Relaxed surfaces of ThRu2Ga2 (Fddd)

Miller indices refer to the conventional cell with roughly a = 4.9 Å, b = 10.9 Å, c = 14.0 Å. A slab's termination, or an adsorbate's site, needn't be the most stable one. Unless it was free, the lattice is the bulk crystal's, which may come from another functional.

A (111) slab with H added as an adsorbate (8 Ga, 1 H, 8 Ru and 4 Th atoms), relaxed in RPBE with the first 10 atoms held:
21
Lattice="6.0535 0 0 1.0269 7.4389 0 0 0 23.192" pbc="T T F"
Ga 4.912 6.905 6.735
Th 4.259 3.586 7.081
Ru 6.408 4.954 7.316
Ga 1.003 2.537 7.636
Ru 5.629 0.533 8.157
Ga 2.449 6.231 8.22
Ru 2.662 0.909 8.376
Ru 2.694 3.835 9.054
Ga 4.493 1.996 9.752
Th 5.553 5.956 9.834
Th 1.528 1.526 10.858
Ga 2.606 5.452 10.96
Ru 4.402 3.626 11.603
Ru 4.448 6.539 12.356
Ga 4.633 1.254 12.51
Ru 1.48 6.986 12.503
Ga 6.214 4.877 12.909
Ru 0.597 2.517 13.561
Th 3.036 4.034 13.709
Ga 2.197 0.643 13.923
H 1.006 3.41 14.925

A (111) slab with N added as an adsorbate (8 Ga, 1 N, 8 Ru and 4 Th atoms), relaxed in RPBE with the first 10 atoms held:
21
Lattice="6.0535 0 0 1.0269 7.4389 0 0 0 23.192" pbc="T T F"
Ga 4.912 6.905 6.735
Th 4.259 3.586 7.081
Ru 6.408 4.954 7.316
Ga 1.003 2.537 7.636
Ru 5.629 0.533 8.157
Ga 2.449 6.231 8.22
Ru 2.662 0.909 8.376
Ru 2.694 3.835 9.054
Ga 4.493 1.996 9.752
Th 5.553 5.956 9.834
Th 1.502 1.539 10.876
Ga 2.608 5.339 11.068
Ru 4.501 3.631 11.579
Ru 4.551 6.463 12.339
Ga 4.603 1.24 12.471
Ru 1.511 6.982 12.534
Ga 6.426 4.805 12.881
Ru 0.585 2.407 13.319
Ga 2.325 0.51 13.964
Th 3.337 4.045 13.951
N 2.189 2.329 14.593

A (111) slab with N added as an adsorbate (8 Ga, 1 N, 8 Ru and 4 Th atoms), relaxed in RPBE with the first 10 atoms held:
21
Lattice="6.0535 0 0 1.0269 7.4389 0 0 0 23.192" pbc="T T F"
Ga 4.912 6.905 6.735
Th 4.259 3.586 7.081
Ru 6.408 4.954 7.316
Ga 1.003 2.537 7.636
Ru 5.629 0.533 8.157
Ga 2.449 6.231 8.22
Ru 2.662 0.909 8.376
Ru 2.694 3.835 9.054
Ga 4.493 1.996 9.752
Th 5.553 5.956 9.834
Th 1.547 1.661 10.964
Ga 2.601 5.48 10.984
Ru 4.431 3.692 11.543
Ga 4.622 1.288 12.45
Ru 4.424 6.629 12.477
Ru 1.522 6.921 12.687
Ga 6.184 4.901 12.921
Ru 0.616 2.502 13.252
Th 3.028 4.156 13.801
N 3.001 6.413 14.032
Ga 2.24 0.894 14.232

A (111) slab (8 Ga, 8 Ru and 4 Th atoms), relaxed in RPBE with the first 10 atoms held:
20
Lattice="6.0535 0 0 1.0269 7.4389 0 0 0 23.192" pbc="T T F"
Ga 4.912 6.905 6.735
Th 4.259 3.586 7.081
Ru 6.408 4.954 7.316
Ga 1.003 2.537 7.636
Ru 5.629 0.533 8.157
Ga 2.449 6.231 8.22
Ru 2.662 0.909 8.376
Ru 2.694 3.835 9.054
Ga 4.493 1.996 9.752
Th 5.553 5.956 9.834
Th 1.529 1.482 10.862
Ga 2.588 5.446 10.937
Ru 4.376 3.601 11.637
Ru 4.413 6.524 12.322
Ga 4.627 1.2 12.464
Ru 1.447 6.893 12.543
Ga 6.07 4.891 13.057
Ru 0.66 2.474 13.368
Th 2.817 3.856 13.61
Ga 2.165 0.536 13.953
